Relaxed surfaces of AgGaZn2Te4 (I-42m)

Miller indices refer to the conventional cell with roughly a = 6.2 Å, c = 12.3 Å. A slab's termination, or an adsorbate's site, needn't be the most stable one. Unless it was free, the lattice is the bulk crystal's, which may come from another functional.

A (110) slab (3 Ag, 3 Ga, 12 Te and 6 Zn atoms), relaxed in r2SCAN+rVV10 with the first 8 atoms held:
24
Lattice="7.4729 0 0 -2.3271 7.1013 0 0 0 25.4398" pbc="T T F"
Te 6.216 0.911 11.585
Zn 3.736 0 11.662
Zn -1.164 3.551 11.662
Te 1.316 4.461 11.74
Ag 0 0 13.855
Te 2.589 0.927 13.855
Ga 2.573 3.551 13.855
Te 5.071 4.352 13.855
Te 1.304 4.47 6.752
Te 6.316 0.839 7.287
Zn -0.718 3.402 7.866
Zn 1.689 6.724 7.866
Ag 2.302 3.747 9.212
Te 2.488 0.912 9.524
Te 5.054 4.453 9.524
Ga -2.301 7.083 9.459
Te 1.284 4.485 15.929
Zn 3.685 0.03 16.102
Te 6.191 0.929 16.129
Zn 6.264 3.59 16.102
Ag 2.962 3.269 17.66
Ga -1.947 6.826 17.669
Te 2.613 0.688 18.404
Te 5.306 4.404 18.404

A (102) slab (5 Ag, 5 Ga, 20 Te and 10 Zn atoms), relaxed in r2SCAN+rVV10:
40
Lattice="6.2011 0 0 0 17.3287 0 0 0 23.1947" pbc="T T F"
Te 1.297 6.507 6.826
Te 1.758 2.333 6.977
Te 1.653 14.938 7.109
Te 1.575 10.684 7.313
Ag 0.488 0.042 7.663
Zn 0.361 4.276 7.822
Ga 0.318 8.532 7.96
Zn 0.352 12.905 7.967
Ag 2.699 6.41 9.221
Zn 2.901 2.102 9.277
Ga 2.999 15.139 9.308
Te 4.499 17.287 9.301
Te 4.528 4.253 9.434
Zn 3.061 10.719 9.515
Te 4.477 12.929 9.459
Te 4.564 8.545 9.611
Zn 6.082 17.285 11.385
Te 1.395 2.113 11.506
Te 1.539 15.19 11.516
Ga 6.004 4.226 11.597
Ag 0.028 12.891 11.597
Te 1.395 6.339 11.688
Te 1.539 10.591 11.679
Zn 6.082 8.496 11.81
Te 4.564 17.236 13.584
Te 4.477 12.852 13.736
Zn 3.061 15.062 13.68
Te 4.528 4.2 13.761
Zn 2.901 6.351 13.918
Te 4.499 8.494 13.894
Ga 2.999 10.642 13.887
Ag 2.699 2.042 13.974
Zn 0.352 12.876 15.227
Ga 0.318 17.25 15.235
Zn 0.361 4.176 15.373
Ag 0.488 8.41 15.532
Te 1.575 15.097 15.882
Te 1.653 10.843 16.086
Te 1.758 6.12 16.218
Te 1.297 1.945 16.369

A (001) slab (3 Ag, 3 Ga, 12 Te and 6 Zn atoms), relaxed in r2SCAN+rVV10:
24
Lattice="6.2011 0 0 0 6.2011 0 0 0 32.5536" pbc="T T F"
Te 1.849 1.492 8.567
Zn 0 3.101 8.624
Te 4.352 4.709 8.567
Ag 0 0 10.065
Ga 3.101 3.101 10.255
Te 4.637 1.594 11.764
Te 1.564 4.607 11.764
Zn 3.101 0 13.226
Zn 0 3.101 13.266
Te 1.503 1.492 14.724
Te 4.698 4.709 14.724
Ga 0 0 16.277
Ag 3.101 3.101 16.277
Te 4.698 1.492 17.83
Te 1.503 4.709 17.83
Zn 3.101 0 19.328
Zn 0 3.101 19.288
Te 1.564 1.594 20.789
Te 4.637 4.607 20.789
Ga 3.101 3.101 22.299
Ag 0 0 22.489
Zn 0 3.101 23.93
Te 4.352 1.492 23.986
Te 1.849 4.709 23.986

A (101) slab (6 Ag, 6 Ga, 24 Te and 12 Zn atoms), relaxed in r2SCAN+rVV10 with the first 22 atoms held:
48
Lattice="7.4729 0 0 -2.3271 11.2843 0 0 0 30.9565" pbc="T T F"
Te 1.257 4.478 11.998
Te 3.83 10.12 11.998
Ag 4.9 1.173 12.719
Ag 0 6.815 12.719
Te 2.311 0.59 13.44
Te 4.884 6.232 13.44
Zn 1.164 2.877 14.099
Zn 3.736 8.519 14.099
Te 6.157 2.364 14.855
Te 1.257 8.007 14.855
Ga 4.9 4.581 15.478
Ga 0 10.223 15.478
Te 2.402 4.076 16.101
Te 4.975 9.719 16.101
Zn 6.064 0.643 16.858
Zn 1.164 6.285 16.858
Te 3.584 0.009 17.517
Te 6.157 5.651 17.517
Ag 2.327 2.347 18.238
Ag 4.9 7.989 18.238
Te -0.262 1.763 18.958
Te 2.311 7.405 18.958
Te 2.304 10.42 7.743
Te 0.1 5.114 7.819
Ag 7.049 0.019 8.081
Zn 4.022 1.223 9.089
Te 3.73 6.712 9.169
Zn -1.154 6.865 9.167
Te 1.406 1.305 9.405
Ga 0.094 3.591 9.832
Ga 2.629 8.951 9.941
Te 5.094 2.963 10.612
Te 0.088 8.608 10.631
Zn 3.688 5.171 11.296
Zn -1.193 10.791 11.356
Zn 1.162 9.674 19.603
Zn 6.196 4.075 19.66
Te 3.625 3.642 20.282
Te -1.347 9.267 20.376
Ga 2.27 5.784 21.034
Ga 7.229 0.26 21.11
Te 2.32 11.071 21.554
Te -0.135 5.097 21.795
Zn 5.754 7.141 21.776
Zn 2.899 1.765 21.859
Ag 2.69 8.862 22.873
Te 0.837 1.263 23.185
Te 3.658 6.474 23.167
